Relaxed structures from a DFT study of randomly placed Ti vacancies in TiSi2 (Cmcm); 12.1 per 100 lattice sites, or 36% of the Ti sites

They can include metastable forms, forms that only their symmetry keeps from distorting, and reference structures, such as a clean host or a free molecule. Many lattices were held, and may come from another functional. Learned potentials proposed many of the starting structures, and made any amorphous part.

A periodic cell (132 Si and 42 Ti atoms), relaxed in PBEsol with the lattice free:
174
Lattice="1.7433 -6.3329 -10.6278 13.9864 -0.0014 3.5498 -0.0034 -12.7155 7.1183" pbc="T T T"
Si 6.865 -7.142 -8.09
Si 1.751 -9.44 -8
Si 3.429 -7.259 -8.038
Si 10.438 -6.972 -7.985
Si 3.335 -5.545 -6.287
Si 7.092 -5.525 -6.286
Si 10.367 -5.38 -6.254
Si 6.99 -9.663 -6.243
Si 3.511 -9.641 -6.2
Si 10.493 -9.552 -6.225
Ti 5.234 -7.629 -6.196
Ti 8.716 -7.612 -6.243
Ti 12.254 -7.564 -6.222
Si 1.808 -11.831 -6.115
Si 5.12 -11.789 -6.116
Ti 1.712 -7.68 -6.092
Si 5.451 -13.642 -4.603
Si 8.763 -13.575 -4.549
Ti 10.468 -11.532 -4.489
Ti 13.997 -11.474 -4.487
Si 1.751 -9.802 -4.475
Si 12.228 -9.558 -4.467
Si 8.73 -9.541 -4.469
Si 14.15 -7.222 -4.472
Si 10.484 -7.104 -4.476
Ti 5.232 -5.082 -4.468
Si 3.492 -15.62 -4.352
Ti 7.013 -11.518 -4.432
Si 5.217 -9.636 -4.449
Si 3.487 -7.066 -4.402
Si 6.981 -7.098 -4.412
Ti 8.722 -5.031 -4.353
Ti 12.213 -5.021 -4.436
Si 1.745 -13.546 -4.288
Ti 1.758 -5.031 -4.323
Si 1.387 -11.798 -2.704
Si 3.451 -9.736 -2.671
Si 10.49 -9.68 -2.687
Ti 1.722 -7.751 -2.714
Ti 8.743 -7.677 -2.665
Ti 12.243 -7.665 -2.69
Si 14.089 -5.543 -2.693
Si 5.219 -3.199 -2.654
Si 7.19 -18.136 -2.621
Si 8.755 -16.026 -2.582
Si 5.201 -15.713 -2.568
Si 12.267 -15.744 -2.59
Si 1.738 -15.622 -2.572
Ti 7.085 -13.947 -2.613
Si 5.305 -11.896 -2.616
Si 8.754 -11.787 -2.595
Si 6.995 -9.697 -2.622
Si 13.966 -9.703 -2.637
Ti 5.245 -7.724 -2.634
Si 10.493 -5.661 -2.613
Si 8.759 -3.018 -2.64
Si 1.799 -2.799 -2.594
Si 3.284 -18.256 -2.538
Ti 10.433 -13.899 -2.548
Si 12.294 -11.859 -2.54
Si 3.627 -5.521 -2.545
Si 6.828 -5.521 -2.542
Si 5.116 -13.619 -0.986
Si 1.509 -13.495 -1.012
Ti 5.201 -17.788 -0.872
Si 3.435 -15.907 -0.868
Ti 3.402 -11.599 -0.935
Si 5.278 -9.797 -0.864
Si 8.751 -9.807 -0.923
Si 1.7 -9.682 -0.872
Si 12.213 -9.726 -0.903
Si 3.469 -7.231 -0.897
Ti 8.742 -5.111 -0.885
Ti 12.226 -5.065 -0.886
Ti 1.761 -4.979 -0.895
Si 6.981 -3.249 -0.883
Si 10.474 -3.076 -0.874
Ti 12.304 -17.707 -0.809
Si 7.039 -15.983 -0.849
Si 10.484 -15.875 -0.81
Si 13.998 -15.485 -0.849
Si 12.424 -13.515 -0.838
Si 8.705 -13.244 -0.775
Si 10.518 -7.316 -0.775
Si 7.068 -7.203 -0.801
Si 13.832 -7.221 -0.807
Si 3.633 -3.2 -0.848
Si 14.029 -3.041 -0.779
Si 2.461 -0.981 -0.838
Si 12.107 -11.744 0.775
Ti 5.194 -7.792 0.828
Si 3.731 -5.542 0.829
Si 5.217 -15.868 0.908
Si 8.739 -15.886 0.944
Si 12.282 -15.731 0.944
Ti 3.422 -13.938 0.871
Ti 6.958 -13.92 0.926
Ti 10.469 -13.861 0.918
Si 1.707 -11.954 0.928
Si 5.274 -11.902 0.946
Si 13.931 -9.77 0.904
Si 3.458 -9.734 0.889
Si 10.447 -9.416 0.866
Ti 1.754 -7.687 0.92
Si 10.514 -5.625 0.889
Si 13.969 -5.6 0.909
Si 6.725 -5.528 0.889
Si 5.29 -3.355 0.896
Si 8.758 -3.2 0.891
Si 12.254 -3.072 0.898
Si 1.751 -2.876 0.856
Ti 6.985 -1.277 0.863
Ti 10.467 -1.226 0.938
Si 14.169 -18.256 0.981
Si 1.741 -15.969 0.954
Si 7.104 -9.507 0.957
Si 8.413 -11.695 1.052
Si 10.595 -7.345 2.549
Ti 1.799 -5.064 2.541
Si 6.878 -7.264 2.647
Si 13.913 -7.257 2.571
Ti 8.716 -5.198 2.636
Si 3.534 -3.1 2.578
Si 14.044 -15.933 2.733
Si 6.955 -15.824 2.696
Si 3.507 -15.74 2.718
Si 12.229 -13.561 2.75
Ti 10.429 -11.376 2.716
Si 5.228 -10.024 2.659
Si 1.81 -9.661 2.699
Si 12.267 -9.566 2.677
Si 8.769 -9.022 2.705
Si 3.669 -7.078 2.677
Ti 12.265 -5.069 2.684
Si 6.982 -3.286 2.658
Si 10.466 -3.187 2.654
Si 13.964 -2.973 2.664
Si 12.518 -0.895 2.708
Si 10.49 -15.691 2.754
Si 5.041 -13.516 2.792
Si 8.718 -13.344 2.789
Si 1.76 -13.545 2.859
Si 6.855 -5.588 4.316
Si 12.327 -11.809 4.374
Si 1.954 -11.715 4.395
Si 3.544 -9.547 4.435
Ti 1.795 -7.565 4.355
Ti 12.327 -7.65 4.448
Si 10.459 -5.789 4.391
Si 14.047 -5.672 4.407
Si 12.25 -3.131 4.445
Si 12.223 -15.782 4.482
Ti 14.012 -13.96 4.528
Ti 6.891 -13.926 4.52
Si 8.422 -11.682 4.501
Si 13.977 -9.692 4.45
Si 10.462 -9.423 4.479
Si 6.98 -9.341 4.483
Si 5.425 -11.79 4.561
Si 12.142 -13.51 6.176
Si 8.789 -13.402 6.174
Ti 10.494 -11.39 6.248
Ti 0.011 -11.27 6.206
Si 5.288 -9.564 6.237
Si 8.724 -9.459 6.234
Si 5.002 -13.485 6.307
Ti 13.962 -11.47 6.32
Si 12.245 -9.437 6.274
Si 10.536 -7.239 6.286
Si 13.889 -7.183 6.323
Ti 3.419 -11.383 6.375
Si 8.499 -11.773 7.97
Si 13.988 -9.38 7.987
Si 12.273 -12.045 8.068

A periodic cell (132 Si and 42 Ti atoms), relaxed in PBEsol with the lattice free:
174
Lattice="-8.7369 6.3807 7.0924 3.4636 12.7516 -3.5735 -10.4547 0.0388 -10.6384" pbc="T T T"
Ti -6.926 11.594 -13.317
Si -6.952 9.619 -11.552
Si -8.656 12.133 -11.552
Ti -8.731 7.664 -11.537
Si -5.084 12.045 -11.505
Ti -10.471 11.627 -9.861
Si -10.459 3.517 -9.76
Si -10.517 7.073 -9.76
Si -5.199 9.639 -9.765
Si -8.748 9.651 -9.806
Ti -6.985 11.531 -9.759
Si -5.273 13.684 -9.795
Si -10.425 15.883 -9.765
Si -6.891 7.25 -9.679
Si -12.135 13.686 -9.736
Si -8.619 13.702 -9.715
Ti -8.819 7.765 -8.069
Si -6.962 9.473 -8.053
Si -1.796 11.897 -8.082
Si -5.098 11.951 -8.133
Si -12.144 3.288 -8.005
Si -8.653 3.55 -7.967
Si -13.748 5.52 -8.015
Si -7.217 5.587 -7.984
Si -3.536 9.279 -7.989
Si -13.919 9.766 -7.987
Si -10.499 9.774 -8.033
Ti -13.958 14.045 -7.964
Si -8.71 15.684 -8.016
Si -12.176 15.909 -8.015
Si -10.227 5.538 -7.921
Ti -12.167 7.748 -7.922
Si -12.131 12.004 -7.943
Si -8.875 12.041 -7.922
Ti -6.964 11.475 -6.359
Si -10.35 2.902 -6.265
Si -5.283 9.353 -6.268
Si -8.829 9.749 -6.259
Si -5.397 13.496 -6.252
Si -12.02 13.71 -6.298
Si -10.459 15.851 -6.258
Ti -12.165 17.898 -6.311
Si -6.975 3.265 -6.182
Ti -15.621 5.133 -6.207
Si -13.972 7.232 -6.188
Si -3.456 7.31 -6.208
Si -1.823 9.33 -6.188
Si -15.635 9.631 -6.208
Si -12.197 9.962 -6.202
Ti -3.535 11.413 -6.177
Ti -0.079 11.407 -6.194
Si -15.639 13.467 -6.164
Si -8.503 13.739 -6.184
Si -13.938 16 -6.23
Ti -12.036 5.067 -6.106
Si -10.242 7.124 -6.109
Si -7.293 7.258 -6.125
Si -1.887 13.648 -6.145
Si -7.013 15.728 -6.127
Si -7.329 5.325 -4.579
Si -3.718 5.553 -4.565
Si -8.817 12.027 -4.562
Si -17.377 5.742 -4.462
Ti -12.12 7.756 -4.481
Si -7.082 9.632 -4.457
Si -12.187 11.966 -4.542
Si 1.73 12.019 -4.464
Ti -6.903 1.224 -4.449
Si -5.254 3.264 -4.437
Si -9.931 5.402 -4.424
Si -13.869 5.729 -4.428
Ti -5.45 7.596 -4.363
Si -3.547 9.416 -4.425
Si -0.037 9.457 -4.439
Si -13.994 9.56 -4.418
Si -17.43 9.698 -4.422
Si -10.415 9.697 -4.448
Si -5.467 11.788 -4.379
Si -1.812 12.074 -4.417
Ti -13.887 14.06 -4.45
Ti -10.478 14.105 -4.355
Si -5.299 15.389 -4.37
Si -8.813 16.125 -4.381
Si -12.198 16.16 -4.412
Si -8.842 2.903 -4.336
Si -15.812 11.962 -4.321
Si -6.142 13.538 -2.858
Ti -12.048 5.08 -2.799
Ti -1.792 5.13 -2.756
Si -7.28 7.08 -2.751
Si -10.258 7.164 -2.782
Si -3.488 7.154 -2.753
Si -3.52 3.17 -2.668
Si -0.099 7.214 -2.704
Si -14.157 7.342 -2.658
Si -15.786 9.424 -2.672
Si -1.778 9.493 -2.694
Si -12.193 9.621 -2.672
Si 1.767 9.577 -2.68
Si -5.356 9.657 -2.689
Ti -3.54 11.474 -2.71
Ti -0.016 11.466 -2.692
Si -1.992 13.75 -2.714
Si -3.499 15.719 -2.663
Si -7.162 16.182 -2.678
Si -7.039 3.1 -2.579
Ti -5.345 5.107 -2.647
Si -17.238 7.288 -2.63
Si -8.683 9.716 -2.645
Ti -13.959 11.546 -2.646
Ti -10.465 11.624 -2.61
Si -8.578 13.663 -2.603
Si 1.869 13.662 -2.619
Si -10.523 16.359 -2.619
Si -12.214 13.619 -2.506
Si -8.582 11.921 -0.96
Si -5.426 12.079 -1.032
Si -1.824 12.17 -0.979
Ti 0.006 14.072 -0.995
Ti -3.438 1.291 -0.856
Si -5.247 3.143 -0.898
Si -1.746 3.331 -0.906
Si -13.824 5.504 -0.92
Si -3.458 5.528 -0.873
Si -10.441 5.581 -0.873
Si -7.157 5.571 -0.94
Ti -12.165 7.64 -0.92
Ti -5.319 7.642 -0.942
Ti -1.779 7.62 -0.906
Si -13.991 9.603 -0.879
Si -10.483 9.635 -0.898
Si -3.535 9.59 -0.93
Si -0.016 9.584 -0.911
Si -6.999 9.725 -0.893
Si -8.78 15.617 -0.898
Si -5.278 15.623 -0.881
Si -1.783 15.901 -0.902
Si -0.021 5.429 -0.848
Ti -8.749 7.709 -0.849
Si -12.396 11.92 -0.76
Si -14.099 7.175 0.74
Si -5.221 9.594 0.844
Si -1.775 9.604 0.829
Ti -3.509 11.583 0.797
Si -8.76 13.649 0.765
Si -5.251 13.635 0.793
Si -3.512 15.864 0.849
Ti -5.28 17.817 0.82
Si -3.448 3.325 0.875
Ti -5.321 5.085 0.887
Si -3.466 7.114 0.882
Si -7.081 7.228 0.934
Si -8.745 9.526 0.925
Si -12.266 9.651 0.874
Ti -10.483 11.54 0.878
Ti -6.973 11.546 0.949
Si -7.019 15.831 0.863
Ti -8.679 5.005 0.971
Si -10.415 7.2 0.965
Si -10.606 5.489 2.595
Ti -12.3 7.612 2.643
Ti -5.183 7.69 2.629
Si -10.482 9.484 2.634
Si -6.993 9.518 2.632
Si -8.779 12.1 2.617
Si -6.984 5.715 2.73
Si -5.103 11.88 2.714
Ti -6.933 14 2.7
Si -5.24 15.973 2.657
Si -10.373 7.187 4.324
Si -8.741 9.466 4.357
Ti -7.021 11.466 4.387
Si -6.869 7.372 4.499
Ti -8.72 7.709 6.209

A periodic cell (132 Si and 42 Ti atoms), relaxed in PBEsol with the lattice free:
174
Lattice="10.4783 -0.0727 7.11 -3.4433 -12.6847 3.6203 8.7588 -6.3227 -10.6359" pbc="T T T"
Ti 8.836 -7.584 -9.816
Ti 7.003 -11.391 -7.963
Si 8.79 -9.445 -7.989
Si 7.069 -7.278 -7.936
Si 10.564 -7.228 -7.915
Si 10.529 -9.602 -6.274
Si 6.979 -9.219 -6.201
Si 7.02 -5.627 -6.232
Si 10.613 -5.615 -6.243
Si 7.22 -18.24 -6.059
Si 8.905 -15.808 -6.083
Si 5.333 -15.718 -6.107
Ti 7.137 -13.83 -6.084
Si 5.283 -11.826 -6.055
Si 8.845 -11.54 -6.119
Si 11.612 -13.427 -4.605
Si 10.475 -7.366 -4.577
Si 5.142 -13.55 -4.468
Si 12.236 -9.602 -4.477
Si 7.025 -7.249 -4.459
Si 13.853 -7.203 -4.543
Ti 5.252 -5.095 -4.477
Ti 5.325 -17.777 -4.372
Si 7.13 -15.942 -4.373
Si 3.619 -15.727 -4.371
Si 9.008 -13.247 -4.439
Si 5.235 -9.893 -4.384
Si 8.738 -9.666 -4.428
Si 3.509 -7.228 -4.412
Ti 8.754 -5.172 -4.426
Ti 12.224 -5.102 -4.391
Si 10.517 -15.865 -4.304
Si 10.435 -18.236 -2.662
Ti 7.069 -13.905 -2.682
Si 15.662 -11.99 -2.659
Si 7.012 -9.877 -2.65
Si 10.525 -9.88 -2.669
Si 13.994 -9.762 -2.696
Si 17.508 -9.606 -2.657
Si 3.394 -9.428 -2.666
Ti 12.242 -7.746 -2.664
Ti 15.736 -7.683 -2.731
Si 10.492 -5.736 -2.708
Si 5.239 -3.167 -2.683
Si 5.34 -15.875 -2.591
Si 8.789 -15.929 -2.575
Si 1.798 -15.728 -2.587
Si 2.017 -11.814 -2.553
Si 12.052 -11.845 -2.596
Si 4.662 -11.628 -2.621
Ti 8.755 -7.787 -2.598
Ti 5.312 -7.738 -2.622
Si 13.995 -5.683 -2.644
Si 17.503 -5.686 -2.635
Si 3.615 -5.599 -2.627
Si 6.875 -5.464 -2.586
Si 12.325 -15.66 -2.497
Ti 3.623 -13.902 -2.504
Si 8.744 -11.781 -2.481
Ti 10.419 -13.896 -2.411
Si 3.436 -7.253 -0.985
Ti 1.751 -5.139 -0.97
Si 5.263 -9.865 -0.861
Si 12.224 -9.713 -0.864
Si 15.74 -9.478 -0.856
Si 10.508 -7.151 -0.857
Si 6.989 -7.091 -0.886
Ti 8.781 -5.073 -0.928
Ti 12.229 -5.084 -0.885
Ti 15.756 -5.087 -0.894
Si 3.548 -3.235 -0.948
Si 6.994 -3.16 -0.908
Ti 12.325 -17.747 -0.808
Si 3.594 -15.871 -0.829
Si 10.529 -15.87 -0.76
Si 7.045 -15.783 -0.811
Si 14.083 -15.673 -0.76
Si 15.602 -13.564 -0.791
Si 1.606 -13.52 -0.807
Si 12.467 -13.496 -0.822
Ti 14.08 -11.475 -0.843
Si 8.74 -9.817 -0.832
Si 1.862 -9.556 -0.808
Si 14.126 -7.366 -0.839
Si 8.542 -13.493 -0.664
Si 5.482 -13.441 -0.741
Ti 5.252 -7.654 0.831
Ti 8.752 -7.706 0.849
Si 3.573 -5.517 0.826
Si 5.316 -3.24 0.829
Ti 3.513 -1.339 0.849
Si 5.369 -15.771 0.927
Ti 3.571 -13.929 0.918
Ti 10.542 -13.883 0.945
Si 1.921 -11.828 0.88
Si 8.688 -11.789 0.949
Si 12.255 -11.791 0.94
Si 3.557 -9.656 0.947
Si 10.492 -9.746 0.892
Ti 12.234 -7.71 0.861
Ti 1.837 -7.573 0.913
Si 14.029 -5.736 0.851
Si 1.742 -3.335 0.863
Si 8.725 -3.254 0.912
Si 12.289 -3.156 0.905
Si 8.763 -15.772 0.967
Si 12.335 -15.755 0.964
Si 5.348 -11.822 0.979
Si 6.997 -9.677 0.952
Si 14.038 -9.585 0.959
Si 0.077 -9.475 0.976
Si 7.129 -5.599 0.99
Si 10.363 -5.571 1.005
Si 0.192 -5.511 1.014
Si -1.543 -13.542 2.621
Si 3.469 -3.257 2.62
Si 7.02 -3.233 2.634
Si 7.054 -15.772 2.734
Si 8.66 -13.489 2.678
Si 1.875 -13.435 2.747
Ti 0.123 -11.401 2.739
Si -1.621 -9.453 2.747
Si 12.212 -9.482 2.736
Si 1.845 -9.38 2.744
Si 10.51 -7.319 2.739
Ti 5.254 -5.158 2.665
Ti 12.315 -5.174 2.656
Si 10.48 -3.362 2.662
Si 13.999 -3.064 2.662
Si 5.274 -1.026 2.65
Si 10.561 -15.768 2.765
Si 5.304 -13.533 2.76
Ti 3.546 -11.371 2.832
Ti 10.522 -11.436 2.83
Si 8.782 -9.411 2.765
Si 5.293 -9.323 2.799
Si 3.55 -7.18 2.765
Si 7.019 -7.232 2.778
Si 0.254 -7.072 2.833
Si 12.129 -13.583 2.904
Ti 7.028 -11.378 2.894
Si 10.378 -5.607 4.344
Si 3.2 -5.415 4.413
Si 8.758 -3.441 4.409
Si 12.261 -3.197 4.422
Ti 10.484 -1.345 4.377
Si 7.066 -9.274 4.533
Si 10.512 -9.279 4.549
Si 5.243 -3.413 4.52
Ti 7.007 -1.385 4.482
Ti 7.035 -14.012 4.614
Si 8.801 -12.065 4.583
Si 5.234 -11.962 4.564
Si 1.756 -11.947 4.638
Si 3.575 -9.135 4.59
Si 6.886 -5.575 4.562
Si 5.157 -13.563 6.246
Si 6.997 -7.333 6.212
Si 10.505 -7.259 6.162
Si 6.992 -3.384 6.226
Si 10.489 -3.265 6.181
Si 8.775 -0.883 6.188
Si 9.06 -13.665 6.311
Ti 10.53 -11.418 6.254
Ti 3.573 -11.315 6.346
Ti 7.007 -11.308 6.276
Si 8.796 -9.414 6.33
Ti 8.783 -5.247 6.279
Si 5.307 -9.217 6.371
Si 8.816 -11.975 8.031
Si 5.314 -11.948 8.059
Si 7.06 -9.449 8.136
Ti 8.836 -7.573 8.12
Ti 7.058 -11.438 9.866

A periodic cell (132 Si and 42 Ti atoms), relaxed in PBEsol with the lattice free:
174
Lattice="10.4696 -0.0777 7.1081 -3.4331 -12.6915 3.6174 8.7559 -6.3346 -10.6353" pbc="T T T"
Ti 8.837 -7.591 -9.819
Ti 7.055 -11.406 -7.947
Si 8.822 -9.466 -7.934
Si 7.08 -7.287 -7.935
Si 10.571 -7.162 -7.926
Si 10.624 -5.491 -6.277
Si 9.108 -11.612 -6.214
Si 6.972 -9.197 -6.193
Si 10.534 -9.07 -6.206
Si 7.026 -5.623 -6.238
Si 7.218 -18.242 -6.096
Si 5.338 -15.72 -6.118
Ti 7.162 -13.828 -6.09
Si 5.321 -11.825 -6.057
Si 11.599 -13.475 -4.618
Si 10.472 -7.262 -4.557
Si 5.166 -13.546 -4.466
Si 12.224 -9.92 -4.464
Si 8.725 -9.803 -4.471
Si 7.028 -7.257 -4.475
Si 13.845 -7.238 -4.542
Ti 5.258 -5.104 -4.483
Ti 5.337 -17.777 -4.387
Si 7.136 -15.925 -4.378
Si 3.628 -15.727 -4.377
Si 9.01 -13.244 -4.42
Si 5.221 -9.887 -4.4
Si 3.508 -7.243 -4.411
Ti 8.758 -5.174 -4.424
Ti 12.214 -5.129 -4.392
Si 10.516 -15.888 -4.32
Si 10.448 -18.272 -2.663
Ti 7.091 -13.899 -2.674
Si 7.014 -9.919 -2.676
Si 10.504 -9.757 -2.702
Si 13.993 -9.772 -2.694
Si 3.406 -9.473 -2.675
Ti 12.235 -7.759 -2.662
Ti 15.729 -7.708 -2.724
Si 10.486 -5.706 -2.677
Si 5.233 -3.181 -2.681
Si 5.352 -15.876 -2.596
Si 8.794 -15.949 -2.587
Si 1.81 -15.741 -2.588
Si 15.665 -11.991 -2.646
Si 2.031 -11.819 -2.555
Si 11.967 -11.832 -2.557
Si 4.737 -11.656 -2.63
Si 17.522 -9.631 -2.635
Ti 5.318 -7.763 -2.637
Ti 8.745 -7.788 -2.605
Si 13.989 -5.705 -2.64
Si 17.492 -5.705 -2.637
Si 3.622 -5.613 -2.632
Si 6.872 -5.48 -2.59
Si 12.328 -15.698 -2.507
Ti 3.632 -13.907 -2.508
Ti 10.441 -13.927 -2.414
Si 8.951 -11.784 -2.443
Si 3.445 -7.272 -1
Ti 1.756 -5.147 -0.969
Si 5.276 -9.875 -0.869
Si 12.206 -9.737 -0.878
Si 10.497 -7.164 -0.86
Si 6.981 -7.108 -0.89
Ti 8.763 -5.081 -0.919
Ti 12.225 -5.097 -0.875
Ti 15.748 -5.105 -0.893
Si 3.543 -3.235 -0.941
Si 6.971 -3.171 -0.897
Ti 12.323 -17.781 -0.81
Si 3.602 -15.88 -0.834
Si 10.534 -15.902 -0.758
Si 7.052 -15.783 -0.808
Si 14.076 -15.697 -0.768
Si 15.599 -13.571 -0.786
Si 1.61 -13.533 -0.815
Si 12.495 -13.535 -0.81
Ti 14.074 -11.49 -0.83
Si 8.724 -9.826 -0.848
Si 1.868 -9.579 -0.82
Si 15.744 -9.504 -0.845
Si 14.114 -7.387 -0.836
Si 8.559 -13.519 -0.66
Si 5.49 -13.444 -0.744
Ti 5.247 -7.674 0.829
Si 3.591 -5.539 0.796
Si 5.287 -3.266 0.846
Ti 3.509 -1.342 0.844
Si 5.369 -15.79 0.932
Ti 3.577 -13.944 0.913
Ti 10.547 -13.909 0.948
Si 1.925 -11.846 0.871
Si 8.69 -11.811 0.949
Si 10.481 -9.763 0.884
Si 3.567 -9.681 0.933
Si 6.999 -9.697 0.945
Ti 8.738 -7.715 0.85
Ti 12.221 -7.726 0.861
Ti 1.847 -7.598 0.883
Si 14.021 -5.755 0.853
Si 1.751 -3.329 0.891
Si 8.711 -3.271 0.92
Si 12.278 -3.169 0.909
Si 8.766 -15.795 0.97
Si 12.335 -15.783 0.962
Si 5.351 -11.836 0.977
Si 12.255 -11.815 0.952
Si 14.012 -9.615 0.956
Si 0.078 -9.489 0.959
Si 7.094 -5.61 0.99
Si 10.35 -5.584 1.009
Si 0.211 -5.536 1.009
Si -1.532 -13.557 2.612
Si 7.005 -3.261 2.643
Si 5.257 -1.046 2.649
Si 7.054 -15.789 2.737
Si 5.313 -13.55 2.748
Si 1.873 -13.452 2.737
Si 8.66 -13.507 2.677
Ti 0.128 -11.405 2.724
Si -1.619 -9.458 2.735
Si 12.201 -9.492 2.735
Si 1.854 -9.393 2.722
Si 10.497 -7.334 2.742
Ti 5.209 -5.167 2.677
Ti 12.307 -5.189 2.657
Si 10.471 -3.377 2.664
Si 3.436 -3.249 2.704
Si 13.989 -3.073 2.663
Si 10.564 -15.787 2.767
Ti 10.515 -11.453 2.828
Ti 3.546 -11.388 2.827
Si 8.779 -9.425 2.762
Si 5.297 -9.346 2.79
Si 3.546 -7.212 2.759
Si 6.994 -7.235 2.792
Si 0.256 -7.144 2.798
Si 12.134 -13.595 2.901
Ti 7.028 -11.396 2.89
Si 10.368 -5.616 4.342
Si 2.865 -5.443 4.332
Si 8.757 -3.46 4.412
Si 12.25 -3.214 4.425
Ti 10.475 -1.359 4.377
Si 0.157 -9.485 4.531
Si 7.065 -9.281 4.526
Si 10.509 -9.303 4.544
Si 5.249 -3.395 4.54
Ti 6.998 -1.405 4.485
Ti 7.031 -14.032 4.615
Si 8.795 -12.083 4.579
Si 1.755 -11.968 4.63
Si 5.23 -11.989 4.557
Si 3.577 -9.16 4.574
Si 6.824 -5.576 4.593
Si 5.149 -13.59 6.242
Ti 10.524 -11.44 6.243
Si 6.961 -7.336 6.224
Si 10.492 -7.275 6.152
Si 7.012 -3.394 6.238
Si 10.49 -3.275 6.193
Si 8.768 -0.893 6.189
Si 9.057 -13.687 6.305
Ti 3.573 -11.337 6.335
Ti 7 -11.326 6.268
Si 8.788 -9.432 6.322
Ti 8.78 -5.262 6.284
Si 5.304 -9.237 6.359
Si 8.809 -11.994 8.021
Si 5.31 -11.971 8.051
Si 7.052 -9.462 8.124
Ti 8.818 -7.585 8.108
Ti 7.051 -11.445 9.856
